Relaxed point defects in Y6Hf7P14 (R-3)

Each is one defect in a periodic cell, named by the atoms that it adds and removes. Nearby atoms may have rearranged, and its site needn't be the most stable one. Unless it was free, the lattice is the bulk crystal's, which may come from another functional.

One interstitial He atom (HeHf7P14Y6), relaxed in r2SCAN with the lattice free:
28
Lattice="5.033 2.9059 -12.7639 -5.033 2.9058 -12.7645 0 -0.0003 19.1463" pbc="T T T"
P -1.352 4.184 -17.497
P 0.802 3.768 -14.542
He -4.95 2.932 -12.832
Y -1.392 4.164 -12.827
P 2.963 3.347 -11.093
Hf -2.81 2.533 -9.661
Hf 0.806 3.789 -9.615
P -1.349 4.18 -8.183
P -4.947 2.936 -8.146
Y -0.629 2.149 -6.445
Y 2.927 3.376 -6.448
P -2.793 2.519 -4.733
P 0.807 3.769 -4.711
Hf -4.947 2.936 -3.256
Hf -1.332 4.191 -3.278
Hf 1.503 1.68 -3.232
P -0.636 2.101 -1.799
P 2.965 3.353 -1.778
Y -2.756 2.495 -0.063
Y 0.8 3.723 -0.066
P -4.947 2.936 1.635
P 1.519 1.69 1.67
Hf -0.635 2.083 3.104
Hf 2.98 3.338 3.149
P -2.793 2.524 4.584
Y 1.563 1.708 6.316
P -0.631 2.104 8.031
P 1.523 1.687 10.987
